Relaxed point defects in Bi2W2O9 (Pbcn)

Each is one defect in a periodic cell, named by the atoms that it adds and removes. Nearby atoms may have rearranged, and its site needn't be the most stable one. Unless it was free, the lattice is the bulk crystal's, which may come from another functional.

F in place of one O atom (Bi32FO143W32, charge -1), loosely relaxed in r2SCAN:
208
Lattice="0 0 10.9158 0 -10.8713 5.4579 23.8416 0 0" pbc="T T T"
Bi 19.16 -1.475 0.768
W 13.751 -1.38 0.922
O 11.919 -1.678 1.349
O 15.539 -0.978 1.26
O 8.299 -0.985 1.485
W 10.089 -1.381 1.803
Bi 4.678 -1.472 1.937
O 17.865 -2.662 2.283
O 22.268 -2.453 2.36
O 9.823 -2.895 2.743
O 14.015 -2.537 2.708
O 21.732 -5.248 2.757
O 2.065 -0.118 2.848
O 2.077 -5.532 2.88
O 1.57 -2.886 2.999
O 10.352 -5.672 3.127
O 10.357 -0.237 3.127
O 5.943 -5.492 3.163
O 5.974 -2.766 3.17
O 5.962 -0.051 3.158
Bi 16.603 -6.677 3.505
Bi 19.166 -3.955 3.499
Bi 16.606 -1.24 3.507
W 13.749 -4.052 3.647
W 22.016 -6.769 3.684
W 21.997 -1.318 3.69
O 20.212 -7.176 3.988
O 15.539 -4.45 3.962
O 20.196 -1.737 3.999
O 11.918 -3.756 4.102
O 3.671 -7.175 4.174
O 23.821 -6.488 4.183
O 8.296 -4.451 4.191
O 3.673 -1.681 4.197
W 1.8 -1.586 4.233
O 23.801 -1.009 4.177
W 1.857 -6.78 4.47
W 10.085 -4.052 4.528
Bi 7.226 -6.678 4.666
Bi 4.676 -3.948 4.682
Bi 7.235 -1.244 4.663
O 17.869 -8.205 5.01
O 17.88 -5.492 5.01
O 17.865 -2.77 5.012
O 17.884 -0.055 5.01
O 22.236 -8.392 5.084
O 13.502 -5.657 5.059
O 22.237 -2.949 5.085
O 13.505 -0.221 5.06
O 14.034 -8.315 5.429
O 14.034 -2.88 5.428
O 9.804 -7.988 5.48
O 21.694 -5.605 5.474
O 9.804 -2.553 5.481
O 21.673 -0.168 5.479
O 2.113 -10.842 5.615
O 2.143 -5.379 5.628
O 1.633 -2.638 5.705
O 10.338 -10.646 5.85
O 1.645 -8.052 5.77
O 10.333 -5.212 5.848
O 5.963 -10.816 5.89
O 5.976 -8.102 5.892
O 5.955 -5.377 5.891
O 5.982 -2.661 5.898
Bi 16.611 -9.625 6.236
Bi 19.162 -6.913 6.226
Bi 16.609 -4.192 6.238
Bi 19.164 -1.48 6.226
W 22.002 -9.538 6.415
W 13.749 -6.816 6.379
W 22.011 -4.102 6.412
W 13.752 -1.381 6.379
O 15.537 -6.413 6.717
O 15.54 -0.98 6.717
O 20.2 -9.116 6.755
O 11.917 -7.111 6.807
O 23.82 -4.387 6.841
O 20.207 -3.682 6.756
O 11.919 -1.676 6.806
O 23.81 -9.822 6.855
O 8.293 -6.422 6.943
O 8.298 -0.986 6.945
O 3.684 -9.177 6.972
O 3.682 -3.706 6.957
W 1.859 -9.549 7.138
W 1.858 -4.076 7.181
W 10.085 -6.815 7.26
W 10.088 -1.38 7.262
Bi 7.243 -9.624 7.393
Bi 4.667 -6.923 7.403
Bi 7.234 -4.187 7.392
Bi 4.658 -1.47 7.399
O 17.885 -10.811 7.739
O 17.866 -8.095 7.739
O 17.885 -5.377 7.738
O 17.864 -2.664 7.74
O 13.483 -10.631 7.781
O 22.259 -7.892 7.808
O 13.481 -5.195 7.78
O 22.266 -2.461 7.81
O 21.706 -10.673 8.215
O 9.825 -8.33 8.199
O 14.014 -7.972 8.166
O 21.723 -5.238 8.214
O 9.825 -2.895 8.2
O 14.014 -2.537 8.166
O 2.084 -5.505 8.329
O 2.069 -0.059 8.315
O 1.597 -8.303 8.499
O 1.589 -2.832 8.48
O 5.988 -8.204 8.623
O 10.351 -5.671 8.585
O 5.946 -5.48 8.624
O 5.975 -2.768 8.62
O 10.357 -0.237 8.586
O 5.955 -0.053 8.62
Bi 19.173 -3.951 8.948
Bi 19.17 -9.387 8.951
Bi 16.605 -6.676 8.966
Bi 16.605 -1.242 8.963
W 13.752 -9.487 9.105
W 22.005 -6.759 9.141
W 13.749 -4.051 9.105
W 22.008 -1.327 9.141
O 15.542 -9.881 9.418
O 15.54 -4.449 9.419
O 20.201 -7.165 9.46
O 20.203 -1.735 9.451
O 8.302 -9.889 9.644
O 11.92 -9.19 9.56
O 3.685 -7.162 9.624
O 23.813 -6.485 9.62
O 8.297 -4.451 9.649
O 11.919 -3.757 9.561
O 3.675 -1.711 9.612
O 23.815 -1.051 9.625
W 1.844 -6.896 9.829
W 1.847 -1.394 9.896
W 10.089 -9.487 9.987
W 10.085 -4.052 9.987
Bi 4.682 -9.404 10.118
Bi 7.223 -6.683 10.127
Bi 4.694 -3.955 10.101
Bi 7.235 -1.241 10.122
O 22.233 -8.39 10.542
O 17.869 -8.205 10.471
O 13.502 -5.658 10.517
O 17.881 -5.491 10.469
O 22.233 -2.949 10.549
O 17.868 -2.77 10.469
O 13.503 -0.221 10.518
O 17.881 -0.056 10.469
O 14.034 -8.316 10.886
O 9.802 -7.988 10.938
O 21.701 -5.6 10.938
O 14.035 -2.879 10.886
O 9.806 -2.552 10.938
O 21.691 -0.17 10.935
F 2.128 -10.856 11.02
O 2.13 -5.443 11.062
O 1.635 -8.076 11.216
O 1.648 -2.659 11.18
O 5.965 -10.812 11.342
O 10.335 -10.647 11.307
O 5.948 -5.381 11.349
O 10.332 -5.213 11.307
O 5.977 -2.666 11.348
O 5.97 -8.106 11.352
Bi 16.614 -9.625 11.696
Bi 19.163 -6.911 11.685
Bi 16.611 -4.189 11.694
W 13.749 -6.816 11.837
W 22.009 -9.539 11.872
W 22.002 -4.097 11.878
O 20.214 -9.109 12.225
O 15.537 -6.413 12.176
O 20.205 -3.685 12.224
O 23.83 -9.855 12.265
O 11.917 -7.112 12.265
O 23.817 -4.381 12.319
O 3.653 -9.203 12.388
O 8.293 -6.424 12.404
O 3.673 -3.726 12.444
W 1.88 -4.215 12.502
W 1.827 -9.475 12.68
W 10.085 -6.816 12.718
Bi 7.236 -9.628 12.851
Bi 4.665 -6.92 12.867
Bi 7.223 -4.191 12.853
O 17.885 -10.811 13.198
O 13.484 -10.632 13.239
O 17.866 -8.099 13.197
O 17.883 -5.376 13.198
O 13.48 -5.195 13.238
O 22.29 -7.904 13.269
O 14.014 -7.973 13.624
O 21.733 -10.675 13.672
O 9.824 -8.331 13.658
O 1.571 -8.278 13.964
O 5.974 -8.213 14.082
Bi 19.171 -9.388 14.411
W 13.751 -9.487 14.564
O 15.542 -9.882 14.879
O 11.92 -9.19 15.018
O 8.301 -9.891 15.107
W 10.089 -9.487 15.445
Bi 4.679 -9.394 15.582

F in place of one O atom (Bi32FO143W32, charge +1), loosely relaxed in r2SCAN:
208
Lattice="0 0 10.9158 0 -10.8713 5.4579 23.8416 0 0" pbc="T T T"
Bi 19.139 -1.464 0.754
W 13.75 -1.379 0.916
O 15.54 -0.971 1.249
O 11.921 -1.684 1.356
O 8.307 -0.967 1.499
W 10.101 -1.38 1.819
Bi 4.736 -1.453 1.96
O 17.866 -2.661 2.257
O 22.284 -2.471 2.335
O 21.749 -5.259 2.699
O 14.021 -2.537 2.704
O 9.814 -2.893 2.757
O 2.082 -0.202 2.753
O 10.358 -5.673 3.142
O 1.541 -2.986 3.13
O 10.367 -0.238 3.144
O 5.957 -5.492 3.209
O 5.979 -2.767 3.208
O 5.98 -0.049 3.202
Bi 16.588 -6.678 3.478
Bi 19.137 -3.966 3.493
Bi 16.591 -1.241 3.477
W 22.018 -6.771 3.641
W 13.748 -4.05 3.642
W 21.986 -1.319 3.647
O 20.231 -7.174 3.947
O 20.205 -1.725 3.949
O 15.539 -4.454 3.956
O 0.013 -6.466 4.108
O 11.918 -3.747 4.106
O 23.832 -0.988 4.112
O 3.595 -7.201 4.205
O 8.3 -4.463 4.211
O 3.609 -1.694 4.239
W 1.763 -1.609 4.339
W 10.097 -4.049 4.545
W 1.822 -6.778 4.577
Bi 7.261 -6.678 4.719
Bi 4.721 -3.965 4.716
Bi 7.268 -1.24 4.722
O 17.872 -8.204 4.985
O 17.88 -5.485 4.983
O 17.865 -2.769 4.988
O 17.883 -0.05 4.984
O 22.271 -8.364 5.061
O 13.497 -5.657 5.056
O 22.263 -2.919 5.062
O 13.5 -0.221 5.056
O 14.038 -8.314 5.425
O 21.73 -5.585 5.415
O 14.037 -2.879 5.424
O 21.706 -0.148 5.417
O 2.115 -10.7 5.501
O 9.802 -7.984 5.493
O 2.136 -5.265 5.488
O 9.797 -2.55 5.494
O 1.546 -2.529 5.822
O 5.972 -10.816 5.938
O 10.351 -10.639 5.866
O 5.97 -8.096 5.932
O 1.569 -7.915 5.904
O 5.965 -5.38 5.938
O 10.342 -5.206 5.864
O 5.983 -2.661 5.941
Bi 16.597 -9.622 6.208
Bi 19.147 -6.905 6.215
Bi 16.594 -4.192 6.211
Bi 19.139 -1.467 6.221
W 22.007 -9.527 6.373
W 13.749 -6.815 6.374
W 22.014 -4.091 6.372
W 13.75 -1.38 6.373
O 20.221 -9.115 6.703
O 15.539 -6.407 6.706
O 20.226 -3.69 6.71
O 15.54 -0.974 6.707
O 0 -9.835 6.821
O 11.919 -7.116 6.815
O 0.006 -4.404 6.808
O 11.919 -1.682 6.813
O 3.609 -9.142 6.986
O 8.298 -6.412 6.959
O 3.608 -3.675 6.966
O 8.303 -0.974 6.962
W 1.822 -9.555 7.283
W 10.098 -6.815 7.276
W 1.826 -4.106 7.288
W 10.1 -1.381 7.279
Bi 7.281 -9.622 7.449
Bi 4.7 -6.91 7.436
Bi 7.268 -4.191 7.449
Bi 4.687 -1.463 7.434
O 17.884 -10.814 7.713
O 17.869 -8.094 7.712
O 17.885 -5.379 7.713
O 17.867 -2.661 7.714
O 13.481 -10.63 7.779
O 22.284 -7.91 7.784
O 13.48 -5.194 7.778
O 22.291 -2.478 7.783
O 21.726 -10.683 8.155
O 9.819 -8.329 8.213
O 14.021 -7.972 8.161
O 2.109 -5.62 8.218
O 21.748 -5.25 8.16
O 9.817 -2.895 8.215
O 14.019 -2.536 8.162
O 2.083 -0.2 8.194
O 1.547 -8.404 8.627
O 10.358 -5.672 8.6
O 1.547 -2.96 8.606
O 10.364 -0.238 8.602
O 5.986 -8.204 8.662
O 5.955 -5.478 8.67
O 5.975 -2.769 8.661
O 5.964 -0.051 8.666
Bi 19.146 -9.396 8.938
Bi 16.594 -6.675 8.937
Bi 19.154 -3.958 8.934
Bi 16.591 -1.241 8.936
W 13.751 -9.485 9.1
W 21.999 -6.763 9.099
W 13.749 -4.05 9.1
W 22.013 -1.328 9.099
O 15.543 -9.886 9.413
O 20.213 -7.153 9.407
O 15.542 -4.452 9.413
O 20.222 -1.724 9.402
O 11.922 -9.181 9.565
O 0.007 -6.463 9.565
O 11.92 -3.749 9.566
O 0.002 -1.033 9.578
O 8.308 -9.896 9.662
O 3.607 -7.198 9.664
O 8.301 -4.46 9.67
O 3.615 -1.735 9.654
W 10.102 -9.483 10.004
W 1.814 -6.827 9.966
W 10.097 -4.049 10.005
W 1.827 -1.333 10.004
Bi 4.718 -9.416 10.148
Bi 4.726 -3.955 10.137
Bi 7.258 -6.673 10.18
Bi 7.273 -1.228 10.172
O 17.87 -8.205 10.445
O 17.882 -5.486 10.444
O 17.87 -2.767 10.442
O 17.881 -0.049 10.442
O 22.252 -8.359 10.517
O 13.499 -5.657 10.514
O 22.253 -2.925 10.525
O 13.499 -0.221 10.514
F 2.1 -10.762 10.882
O 14.039 -8.314 10.883
O 21.739 -5.583 10.882
O 14.04 -2.878 10.882
O 21.721 -0.148 10.876
O 9.8 -7.985 10.951
O 2.128 -5.275 10.956
O 9.802 -2.549 10.952
O 10.343 -10.641 11.323
O 1.562 -7.926 11.325
O 10.342 -5.207 11.324
O 1.592 -2.497 11.321
O 5.973 -10.814 11.389
O 5.971 -8.104 11.389
O 5.959 -5.383 11.398
O 5.986 -2.659 11.388
Bi 16.597 -9.625 11.666
Bi 19.137 -6.903 11.678
Bi 16.597 -4.188 11.664
W 22.004 -9.526 11.83
W 13.748 -6.815 11.832
W 21.991 -4.086 11.838
O 0.018 -9.853 12.213
O 20.225 -9.12 12.174
O 15.538 -6.407 12.168
O 20.213 -3.691 12.17
O 11.918 -7.118 12.273
O 0.001 -4.381 12.294
O 3.572 -9.173 12.373
O 8.298 -6.414 12.419
O 3.614 -3.69 12.455
W 1.852 -4.216 12.6
W 10.097 -6.817 12.735
W 1.798 -9.537 12.759
Bi 7.265 -9.632 12.905
Bi 4.712 -6.913 12.888
Bi 7.263 -4.195 12.909
O 17.884 -10.817 13.171
O 13.481 -10.63 13.236
O 17.867 -8.097 13.173
O 22.306 -7.921 13.239
O 17.881 -5.381 13.172
O 13.478 -5.194 13.236
O 21.765 -10.686 13.611
O 14.021 -7.972 13.62
O 9.819 -8.331 13.672
O 2.094 -5.631 13.651
O 1.527 -8.426 14.088
O 5.97 -8.214 14.12
Bi 19.15 -9.397 14.402
W 13.751 -9.486 14.558
O 15.543 -9.887 14.872
O 11.922 -9.181 15.021
O 8.306 -9.898 15.128
W 10.102 -9.483 15.462
Bi 4.705 -9.403 15.623

F in place of one O atom (Bi32FO143W32, atomic moments summing to 0.9 μB), loosely relaxed in r2SCAN:
208
Lattice="0 0 10.9158 0 -10.8713 5.4579 23.8416 0 0" pbc="T T T"
Bi 19.149 -1.466 0.761
W 13.749 -1.378 0.919
O 15.539 -0.973 1.256
O 11.919 -1.679 1.354
O 8.302 -0.977 1.491
W 10.094 -1.38 1.812
Bi 4.706 -1.46 1.948
O 17.868 -2.658 2.27
O 22.276 -2.458 2.35
O 21.743 -5.249 2.733
O 9.818 -2.894 2.75
O 14.017 -2.535 2.707
O 2.09 -5.58 2.832
O 2.065 -0.149 2.81
O 10.354 -5.671 3.136
O 1.566 -2.936 3.074
O 10.359 -0.236 3.137
O 5.948 -5.49 3.186
O 5.976 -2.764 3.188
O 5.973 -0.05 3.179
Bi 16.594 -6.673 3.489
Bi 19.153 -3.956 3.495
Bi 16.598 -1.238 3.49
W 13.747 -4.049 3.645
W 22.017 -6.766 3.667
W 21.998 -1.314 3.672
O 20.22 -7.169 3.97
O 15.538 -4.449 3.96
O 20.205 -1.73 3.982
O 11.917 -3.75 4.105
O 23.816 -0.995 4.149
O 3.643 -7.184 4.192
O 23.837 -6.478 4.153
O 8.297 -4.455 4.2
O 3.647 -1.664 4.221
W 1.788 -1.607 4.284
W 1.844 -6.776 4.523
W 10.09 -4.049 4.537
Bi 7.244 -6.677 4.689
Bi 4.7 -3.958 4.696
Bi 7.253 -1.243 4.691
O 17.869 -8.202 4.997
O 17.879 -5.486 4.996
O 17.867 -2.768 4.999
O 17.882 -0.05 4.996
O 22.249 -8.377 5.074
O 13.499 -5.654 5.058
O 22.254 -2.934 5.075
O 13.502 -0.218 5.059
O 14.035 -8.312 5.427
O 21.714 -5.593 5.449
O 14.035 -2.877 5.426
O 9.802 -7.985 5.487
O 9.8 -2.55 5.487
O 21.69 -0.155 5.453
O 2.115 -10.781 5.569
O 2.137 -5.33 5.577
O 1.613 -7.991 5.825
O 1.6 -2.578 5.774
O 5.968 -10.815 5.914
O 10.342 -10.641 5.859
O 5.976 -8.099 5.911
O 5.96 -5.376 5.91
O 10.335 -5.207 5.857
O 5.985 -2.661 5.918
Bi 16.602 -9.621 6.22
Bi 19.153 -6.906 6.218
Bi 16.601 -4.187 6.224
Bi 19.154 -1.472 6.22
W 22.001 -9.531 6.396
W 13.748 -6.813 6.377
W 22.015 -4.093 6.395
W 13.749 -1.378 6.377
O 20.208 -9.115 6.73
O 15.537 -6.407 6.713
O 20.22 -3.681 6.734
O 15.539 -0.975 6.713
O 23.825 -9.826 6.834
O 11.917 -7.112 6.812
O 23.836 -4.392 6.831
O 11.918 -1.678 6.81
O 8.294 -6.418 6.95
O 3.65 -9.163 6.971
O 3.651 -3.695 6.964
O 8.3 -0.979 6.953
W 1.84 -9.555 7.207
W 1.844 -4.083 7.239
W 10.09 -6.814 7.268
W 10.093 -1.38 7.271
Bi 7.264 -9.621 7.42
Bi 4.685 -6.917 7.418
Bi 7.254 -4.191 7.42
Bi 4.673 -1.466 7.413
O 17.884 -10.81 7.724
O 17.867 -8.092 7.726
O 17.883 -5.375 7.724
O 17.867 -2.659 7.726
O 13.481 -10.629 7.78
O 22.27 -7.901 7.799
O 13.48 -5.193 7.78
O 22.281 -2.468 7.8
O 21.716 -10.675 8.187
O 9.821 -8.329 8.206
O 14.017 -7.97 8.164
O 21.736 -5.243 8.19
O 9.82 -2.894 8.208
O 14.016 -2.534 8.164
O 2.093 -5.548 8.291
O 2.076 -0.125 8.261
O 1.572 -2.884 8.542
O 1.575 -8.346 8.551
O 5.987 -8.205 8.64
O 10.352 -5.67 8.592
O 5.951 -5.48 8.645
O 5.976 -2.77 8.64
O 10.359 -0.236 8.595
O 5.96 -0.054 8.641
Bi 19.155 -9.39 8.945
Bi 16.598 -6.673 8.949
Bi 19.161 -3.952 8.941
Bi 16.599 -1.24 8.946
W 13.75 -9.484 9.103
W 22.001 -6.76 9.123
W 13.747 -4.048 9.103
W 22.011 -1.327 9.124
O 15.541 -9.882 9.416
O 20.208 -7.156 9.438
O 15.539 -4.448 9.418
O 20.215 -1.732 9.431
O 11.92 -9.184 9.563
O 3.65 -7.182 9.631
O 23.831 -6.477 9.595
O 11.918 -3.751 9.563
O 3.648 -1.722 9.63
O 23.832 -1.039 9.607
O 8.304 -9.889 9.654
O 8.298 -4.452 9.659
W 1.83 -6.88 9.891
W 10.094 -9.483 9.997
W 10.09 -4.049 9.996
W 1.839 -1.372 9.955
Bi 4.7 -9.415 10.131
Bi 4.712 -3.957 10.116
Bi 7.255 -1.232 10.145
Bi 7.239 -6.68 10.155
O 22.244 -8.374 10.534
O 17.87 -8.203 10.458
O 13.499 -5.655 10.516
O 17.88 -5.487 10.456
O 22.249 -2.935 10.542
O 17.87 -2.767 10.455
O 13.501 -0.218 10.517
O 17.88 -0.051 10.456
O 14.036 -8.312 10.884
O 9.8 -7.984 10.945
O 21.728 -5.589 10.913
O 14.036 -2.876 10.884
O 9.803 -2.549 10.945
O 21.706 -0.159 10.908
F 2.108 -10.797 10.962
O 2.132 -5.383 11.028
O 1.621 -2.589 11.248
O 10.339 -10.642 11.316
O 1.602 -8.021 11.259
O 10.335 -5.208 11.316
O 5.97 -10.813 11.363
O 5.97 -8.105 11.368
O 5.955 -5.38 11.371
O 5.981 -2.66 11.366
Bi 16.605 -9.623 11.679
Bi 19.148 -6.903 11.683
Bi 16.602 -4.186 11.677
W 13.747 -6.814 11.835
W 22.007 -9.53 11.856
W 22 -4.089 11.863
O 20.219 -9.112 12.204
O 15.536 -6.407 12.172
O 20.212 -3.688 12.197
O -0.001 -9.851 12.256
O 11.917 -7.113 12.27
O 23.833 -4.376 12.319
O 3.621 -9.187 12.385
O 8.294 -6.419 12.412
W 1.873 -4.229 12.543
O 3.646 -3.705 12.452
W 1.817 -9.507 12.719
W 10.09 -6.816 12.727
Bi 7.25 -9.63 12.877
Bi 4.682 -6.919 12.88
Bi 7.242 -4.194 12.879
O 17.883 -10.809 13.183
O 13.482 -10.629 13.238
O 17.866 -8.093 13.185
O 17.881 -5.374 13.184
O 13.478 -5.193 13.238
O 22.296 -7.907 13.257
O 21.746 -10.68 13.647
O 14.017 -7.97 13.622
O 9.821 -8.33 13.666
O 1.56 -8.342 14.017
O 5.973 -8.213 14.1
Bi 19.16 -9.389 14.403
W 13.75 -9.484 14.561
O 15.542 -9.883 14.877
O 11.92 -9.184 15.02
O 8.302 -9.892 15.118
W 10.094 -9.484 15.454
Bi 4.69 -9.398 15.604

One O vacancy (Bi32O143W32, charge +2), loosely relaxed in r2SCAN:
207
Lattice="0 0 10.9158 0 -10.8713 5.4579 23.8416 0 0" pbc="T T T"
Bi 19.158 -1.48 0.745
W 13.742 -1.382 0.914
O 15.528 -0.975 1.245
O 11.907 -1.685 1.365
O 8.297 -0.933 1.536
W 10.094 -1.375 1.832
Bi 4.689 -1.416 1.95
O 17.869 -2.68 2.244
O 22.292 -2.486 2.327
O 21.75 -5.267 2.69
O 14.024 -2.552 2.694
O 9.781 -2.89 2.759
O 2.156 -0.172 2.764
O 10.386 -5.679 3.127
O 1.568 -2.948 3.128
O 5.915 -2.778 3.198
O 10.373 -0.232 3.15
O 5.97 -0.07 3.218
O 6.015 -5.546 3.373
Bi 16.605 -6.697 3.479
Bi 19.154 -3.977 3.476
Bi 16.598 -1.258 3.471
W 22.014 -6.778 3.634
W 13.747 -4.061 3.636
W 21.99 -1.342 3.641
O 20.21 -1.73 3.929
O 20.227 -7.184 3.951
O 15.531 -4.469 3.964
O 0.003 -6.471 4.098
O 11.912 -3.734 4.076
O 0.012 -1.019 4.111
O 3.606 -7.186 4.16
O 8.325 -4.533 4.213
O 3.637 -1.812 4.228
Bi 7.432 -6.932 4.502
W 1.817 -6.77 4.53
W 10.11 -4.055 4.54
W 1.789 -1.328 4.537
Bi 4.686 -9.312 4.738
Bi 4.533 -3.785 4.651
Bi 7.238 -1.3 4.711
O 17.877 -8.216 4.977
O 17.886 -5.499 4.976
O 17.873 -2.78 4.978
O 17.879 -0.059 4.977
O 22.28 -8.375 5.062
O 13.462 -5.653 5.064
O 22.263 -2.928 5.058
O 13.467 -0.218 5.061
O 13.997 -8.312 5.418
O 21.728 -5.591 5.412
O 14.012 -2.878 5.419
O 21.733 -0.166 5.416
O 2.175 -10.707 5.497
O 9.821 -7.976 5.476
O 2.112 -5.27 5.473
O 9.784 -2.558 5.488
O 5.967 -7.845 5.849
O 10.328 -10.647 5.856
O 1.597 -7.934 5.851
O 10.389 -5.194 5.861
O 5.985 -2.828 5.934
O 1.563 -2.487 5.851
O 5.934 -0.028 5.939
O 5.964 -10.718 5.96
Bi 16.608 -9.632 6.207
Bi 19.159 -6.917 6.201
Bi 16.601 -4.202 6.2
Bi 19.14 -1.475 6.216
W 22.022 -9.536 6.373
W 13.723 -6.816 6.376
W 22.011 -4.098 6.369
W 13.743 -1.38 6.37
O 20.237 -9.14 6.701
O 15.512 -6.415 6.701
O 20.228 -3.695 6.709
O 15.526 -0.982 6.692
O 0.032 -9.848 6.82
O 8.281 -6.367 6.832
O 0.005 -4.405 6.811
O 11.891 -1.682 6.83
O 11.888 -7.111 6.852
O 3.612 -3.701 6.912
O 8.273 -1.017 6.934
O 3.654 -9.081 6.976
W 1.833 -9.538 7.269
W 10.06 -6.797 7.252
W 1.819 -4.109 7.265
W 10.085 -1.381 7.26
Bi 7.296 -9.628 7.526
Bi 4.696 -1.502 7.493
Bi 4.58 -6.95 7.561
Bi 7.415 -4.116 7.646
O 17.885 -10.829 7.706
O 17.874 -8.113 7.705
O 17.888 -5.393 7.703
O 17.872 -2.671 7.71
O 13.46 -10.64 7.781
O 22.3 -7.925 7.783
O 13.464 -5.194 7.784
O 22.297 -2.486 7.781
O 21.762 -10.697 8.159
O 9.747 -8.303 8.208
O 14 -7.983 8.158
O 2.122 -5.624 8.198
O 21.753 -5.267 8.152
O 9.758 -2.904 8.206
O 13.996 -2.537 8.158
O 2.137 -0.18 8.207
O 1.565 -8.394 8.588
O 10.279 -5.643 8.581
O 5.986 -5.482 8.572
O 1.583 -2.961 8.588
O 10.306 -0.242 8.596
O 5.937 -8.219 8.676
O 6.052 -2.739 8.709
O 5.944 -0.041 8.674
Bi 19.151 -9.416 8.935
Bi 16.608 -6.694 8.927
Bi 19.16 -3.973 8.929
Bi 16.608 -1.254 8.94
W 13.74 -9.493 9.098
W 22.003 -6.778 9.097
W 13.764 -4.052 9.099
W 22.025 -1.339 9.099
O 15.524 -9.9 9.407
O 20.221 -7.176 9.395
O 15.544 -4.444 9.387
O 20.235 -1.731 9.408
O 11.892 -9.17 9.563
O 3.631 -7.198 9.634
O 0.013 -6.462 9.567
O 11.896 -3.742 9.564
O 0.03 -1.032 9.563
O 8.289 -9.93 9.658
O 8.262 -4.42 9.687
O 3.645 -1.763 9.659
W 10.09 -9.479 9.998
W 1.807 -6.763 9.993
W 10.116 -4.023 10.011
W 1.841 -1.326 9.993
Bi 4.666 -9.428 10.197
Bi 7.225 -6.682 10.213
Bi 4.692 -3.919 10.227
Bi 7.247 -1.173 10.212
O 17.873 -8.215 10.433
O 17.887 -5.496 10.436
O 17.876 -2.775 10.434
O 17.884 -0.061 10.436
O 22.267 -8.373 10.516
O 13.502 -5.645 10.512
O 22.275 -2.937 10.515
O 13.49 -0.22 10.516
O 2.158 -10.718 10.942
O 14.028 -8.314 10.871
O 9.757 -7.98 10.94
O 21.731 -5.598 10.87
O 2.143 -5.272 10.937
O 14.02 -2.88 10.874
O 21.755 -0.164 10.882
O 9.792 -2.535 10.958
O 10.319 -10.632 11.328
O 1.595 -7.927 11.308
O 10.315 -5.203 11.313
O 1.598 -2.489 11.308
O 5.97 -8.132 11.397
O 5.955 -5.376 11.433
O 5.971 -2.594 11.405
Bi 16.604 -9.63 11.661
Bi 19.151 -6.917 11.666
Bi 16.618 -4.195 11.67
W 22.02 -9.541 11.828
W 13.758 -6.815 11.822
W 22.016 -4.102 11.825
O 0.024 -9.846 12.247
O 20.232 -9.142 12.163
O 11.91 -7.122 12.239
O 15.542 -6.421 12.157
O 20.231 -3.692 12.161
O 0.015 -4.399 12.258
O 3.63 -9.098 12.426
O 3.636 -3.689 12.412
O 8.286 -6.411 12.454
W 1.832 -9.539 12.732
W 10.111 -6.82 12.72
W 1.827 -4.095 12.719
Bi 7.249 -9.692 12.856
Bi 4.678 -6.916 12.94
Bi 7.268 -4.228 12.997
O 17.884 -10.829 13.162
O 13.477 -10.639 13.237
O 17.875 -8.112 13.163
O 22.292 -7.928 13.235
O 17.889 -5.395 13.165
O 13.476 -5.212 13.235
O 21.772 -10.696 13.616
O 14.006 -7.977 13.608
O 9.826 -8.325 13.664
O 2.106 -5.607 13.656
O 1.542 -8.402 14.049
O 6.028 -8.224 14.09
Bi 19.163 -9.41 14.388
W 13.755 -9.49 14.552
O 15.539 -9.883 14.868
O 11.909 -9.2 15.004
O 8.28 -9.805 15.122
W 10.109 -9.49 15.453
